Relaxed structures: Pmc21 InGaN2(110) [wurtzite (10-10)] on P4/mmm K2PtCl4(201)

2 cells of InGaN2(110) on 1 of K2PtCl4(201), with [1-10] along [010]; the film is strained by +3.5% and −2.0% in the plane and −0.8% along its normal. The learned potential PET-MAD placed the film on the substrate, for up to three pairs of terminations. DFT then relaxed up to 6 Å on each side of the interface, with the rest of the substrate held and the rest of the film rigid, and the same atoms of each slab alone.

The interface (28 Cl, 32 Ga, 32 In, 14 K, 64 N and 7 Pt atoms), relaxed in r2SCAN+rVV10:
177
Lattice="6.9727 0 0 0 10.6859 0 0 0 56" pbc="T T F"
Cl 1.605 6.821 7.169
Cl 5.354 6.829 7.161
K 3.475 9.149 7.165
Pt 6.966 7.907 8.397
Cl 1.644 9.004 9.621
Cl 5.318 9.01 9.621
K 3.485 6.173 9.688
Cl 1.653 3.598 9.845
Cl 5.32 3.599 9.843
K 0.002 1.024 9.966
Pt 0 4.665 11.075
Cl 1.641 5.766 12.298
Cl 5.33 5.767 12.301
K 3.484 3.175 12.424
K 0.001 8.47 12.402
Cl 1.654 0.513 12.519
Cl 5.318 0.518 12.516
Pt 0 1.586 13.74
Cl 1.636 2.654 14.98
Cl 5.336 2.654 14.98
K 3.486 0.052 15.061
K 0 5.395 15.061
Cl 1.636 8.136 15.142
Cl 5.336 8.136 15.142
Pt 0 9.204 16.382
Cl 1.636 10.272 17.622
Cl 5.336 10.272 17.622
K 0 2.327 17.702
K 3.486 7.67 17.702
Cl 1.636 5.068 17.783
Cl 5.336 5.068 17.783
Pt 0 6.136 19.023
Cl 1.641 7.198 20.255
Cl 5.332 7.197 20.259
K 3.489 4.603 20.365
K 6.952 9.946 20.363
Cl 1.644 2.023 20.471
Cl 5.365 2.036 20.46
Pt 0.019 3.093 21.72
K 0.005 6.845 22.918
K 3.552 1.342 22.967
Cl 1.671 4.138 22.969
Cl 5.338 4.14 22.966
Cl 1.605 9.493 22.988
Cl 5.312 9.455 23.074
Pt 6.962 10.509 24.274
Cl 1.709 0.902 25.398
K 0.022 3.393 25.55
Cl 5.319 0.863 25.557
N 5.504 3.64 27.832
In 1.83 0.056 27.863
N 1.726 3.521 27.88
N 5.532 8.978 27.856
Ga 5.402 0.116 28.039
In 1.85 5.589 28.032
N 1.775 8.662 27.97
Ga 5.378 5.415 28.253
N 0.045 0.979 28.64
In 3.649 2.912 28.608
Ga 0.091 2.925 28.747
N 6.962 6.325 28.706
Ga 0.071 8.273 28.745
In 3.735 8.295 28.679
N 3.699 0.758 28.754
N 3.731 6.135 28.852
In 0.118 0.235 30.693
Ga 3.669 0.213 30.703
N 0.035 3.415 30.697
N 3.768 3.609 30.71
N 0.034 8.757 30.718
Ga 3.664 5.536 30.766
In 0.125 5.578 30.768
N 3.781 8.976 30.756
N 5.258 0.956 31.538
N 2.002 0.744 31.65
In 1.955 2.91 31.607
Ga 5.33 2.889 31.612
N 5.255 6.302 31.555
In 1.954 8.287 31.599
Ga 5.339 8.252 31.626
N 2.007 6.102 31.667
N 5.297 3.41 33.534
N 5.297 8.752 33.534
Ga 1.952 0.214 33.569
In 5.361 0.238 33.556
N 2.04 3.623 33.633
Ga 1.952 5.557 33.569
In 5.361 5.581 33.556
N 2.04 8.966 33.633
N 3.538 0.955 34.428
N 3.538 6.298 34.428
N 0.273 0.735 34.53
In 0.214 2.903 34.505
Ga 3.626 2.893 34.494
N 0.273 6.078 34.53
In 0.214 8.246 34.505
Ga 3.626 8.236 34.494
Ga 0.236 0.214 36.446
In 3.645 0.238 36.433
N 3.582 3.41 36.411
Ga 0.236 5.557 36.446
In 3.645 5.581 36.433
N 3.582 8.752 36.411
N 0.324 3.623 36.51
N 0.324 8.966 36.51
N 1.822 0.955 37.305
N 1.822 6.298 37.305
N 5.53 0.735 37.407
Ga 1.91 2.893 37.371
In 5.471 2.903 37.382
N 5.53 6.078 37.407
Ga 1.91 8.236 37.371
In 5.471 8.246 37.382
In 1.929 0.238 39.31
Ga 5.493 0.214 39.323
N 1.866 3.41 39.288
In 1.929 5.581 39.31
Ga 5.493 5.557 39.323
N 1.866 8.752 39.288
N 5.581 3.623 39.387
N 5.581 8.966 39.387
N 0.107 0.955 40.182
Ga 0.195 2.893 40.248
N 0.107 6.298 40.182
Ga 0.195 8.236 40.248
N 3.814 0.735 40.284
In 3.756 2.903 40.259
N 3.814 6.078 40.284
In 3.756 8.246 40.259
In 0.214 0.238 42.187
Ga 3.777 0.214 42.2
N 0.15 3.41 42.165
In 0.214 5.581 42.187
Ga 3.777 5.557 42.2
N 0.15 8.752 42.165
N 3.865 3.623 42.265
N 3.865 8.966 42.265
N 5.364 0.955 43.059
In 2.04 2.903 43.136
Ga 5.452 2.893 43.125
N 5.364 6.298 43.059
In 2.04 8.246 43.136
Ga 5.452 8.236 43.125
N 2.099 0.735 43.162
N 2.099 6.078 43.162
N 5.395 3.423 45.039
N 5.395 8.766 45.039
Ga 2.056 0.232 45.073
In 5.455 0.256 45.09
N 2.135 3.632 45.146
Ga 2.056 5.575 45.073
In 5.455 5.599 45.09
N 2.135 8.975 45.146
N 3.627 0.953 45.948
Ga 3.73 2.877 45.945
N 3.627 6.296 45.948
Ga 3.73 8.22 45.945
N 0.392 0.738 46.005
In 0.302 2.906 45.962
N 0.392 6.081 46.005
In 0.302 8.248 45.962
N 3.68 3.455 47.892
N 3.68 8.798 47.892
Ga 0.347 0.27 47.991
In 3.703 0.269 48.032
N 0.415 3.666 48.043
Ga 0.347 5.613 47.991
In 3.703 5.612 48.032
N 0.415 9.009 48.043
Ga 2.009 2.765 48.515
Ga 2.009 8.108 48.515
N 5.632 0.76 48.749
In 5.564 2.813 48.716
N 5.632 6.103 48.749
In 5.564 8.156 48.716
N 1.896 0.983 48.838
N 1.896 6.326 48.838

The strained slab of Pmc21 InGaN2(110) [wurtzite (10-10)] alone (32 Ga, 32 In and 64 N atoms), relaxed in r2SCAN+rVV10:
128
Lattice="6.9727 0 0 0 10.6859 0 0 0 34.56" pbc="T T F"
N 5.503 3.64 6.788
N 5.503 8.983 6.788
In 1.833 0.129 6.901
N 1.767 3.418 6.882
In 1.834 5.472 6.901
N 1.767 8.761 6.882
Ga 5.387 0.077 7.122
Ga 5.387 5.42 7.122
N 0.015 0.982 7.591
Ga 0.079 2.928 7.633
In 3.697 2.924 7.589
N 0.015 6.325 7.591
Ga 0.079 8.271 7.633
In 3.697 8.267 7.589
N 3.709 0.773 7.738
N 3.709 6.116 7.738
N 0.03 3.407 9.626
N 0.03 8.75 9.626
In 0.121 0.228 9.664
Ga 3.662 0.195 9.678
N 3.772 3.616 9.677
Ga 3.662 5.538 9.678
In 0.121 5.571 9.664
N 3.772 8.959 9.677
N 5.257 0.953 10.476
In 1.945 2.924 10.533
Ga 5.338 2.896 10.55
N 5.257 6.296 10.476
Ga 5.338 8.239 10.55
In 1.945 8.267 10.533
N 2.001 0.749 10.591
N 2.001 6.092 10.591
Ga 1.949 0.209 12.501
In 5.358 0.232 12.488
N 5.295 3.404 12.466
Ga 1.949 5.552 12.501
In 5.358 5.575 12.488
N 5.295 8.747 12.466
N 2.037 3.618 12.566
N 2.037 8.96 12.566
N 3.536 0.949 13.36
In 0.212 2.897 13.437
Ga 3.624 2.887 13.426
N 3.536 6.292 13.36
In 0.212 8.24 13.437
Ga 3.624 8.23 13.426
N 0.271 0.73 13.463
N 0.271 6.073 13.463
N 3.579 3.404 15.343
N 3.579 8.747 15.343
Ga 0.234 0.209 15.379
In 3.642 0.232 15.366
N 0.322 3.618 15.443
Ga 0.234 5.552 15.379
In 3.642 5.575 15.366
N 0.322 8.96 15.443
N 1.82 0.949 16.237
N 1.82 6.292 16.237
N 5.528 0.73 16.34
Ga 1.908 2.887 16.303
In 5.469 2.897 16.314
N 5.528 6.073 16.34
Ga 1.908 8.23 16.303
In 5.469 8.24 16.314
In 1.927 0.232 18.243
N 1.864 3.404 18.22
In 1.927 5.575 18.243
N 1.864 8.747 18.22
Ga 5.491 0.209 18.256
N 5.579 3.618 18.32
Ga 5.491 5.552 18.256
N 5.579 8.96 18.32
N 0.104 0.949 19.114
N 0.104 6.292 19.114
N 3.812 0.73 19.217
Ga 0.192 2.887 19.18
In 3.753 2.897 19.191
N 3.812 6.073 19.217
Ga 0.192 8.23 19.18
In 3.753 8.24 19.191
In 0.211 0.232 21.12
Ga 3.775 0.209 21.133
N 0.148 3.404 21.098
In 0.211 5.575 21.12
Ga 3.775 5.552 21.133
N 0.148 8.747 21.098
N 3.863 3.618 21.197
N 3.863 8.96 21.197
N 5.361 0.949 21.992
N 5.361 6.292 21.992
N 2.096 0.73 22.094
In 2.038 2.897 22.069
Ga 5.449 2.887 22.058
N 2.096 6.073 22.094
In 2.038 8.24 22.069
Ga 5.449 8.23 22.058
Ga 2.054 0.226 24.006
In 5.453 0.25 24.023
N 5.392 3.418 23.971
Ga 2.054 5.569 24.006
In 5.453 5.593 24.023
N 5.392 8.761 23.971
N 2.133 3.627 24.078
N 2.133 8.97 24.078
N 0.39 0.733 24.937
N 3.625 0.947 24.88
In 0.299 2.9 24.895
Ga 3.727 2.871 24.878
N 0.39 6.075 24.937
N 3.625 6.29 24.88
In 0.299 8.243 24.895
Ga 3.727 8.214 24.878
N 3.678 3.45 26.825
N 3.678 8.793 26.825
Ga 0.345 0.265 26.923
Ga 0.345 5.607 26.923
In 3.7 0.264 26.965
N 0.412 3.661 26.976
In 3.7 5.606 26.965
N 0.412 9.004 26.976
Ga 2.007 2.759 27.448
Ga 2.007 8.102 27.448
In 5.561 2.808 27.648
In 5.561 8.151 27.648
N 5.63 0.754 27.682
N 5.63 6.097 27.682
N 1.894 0.978 27.771
N 1.894 6.321 27.771
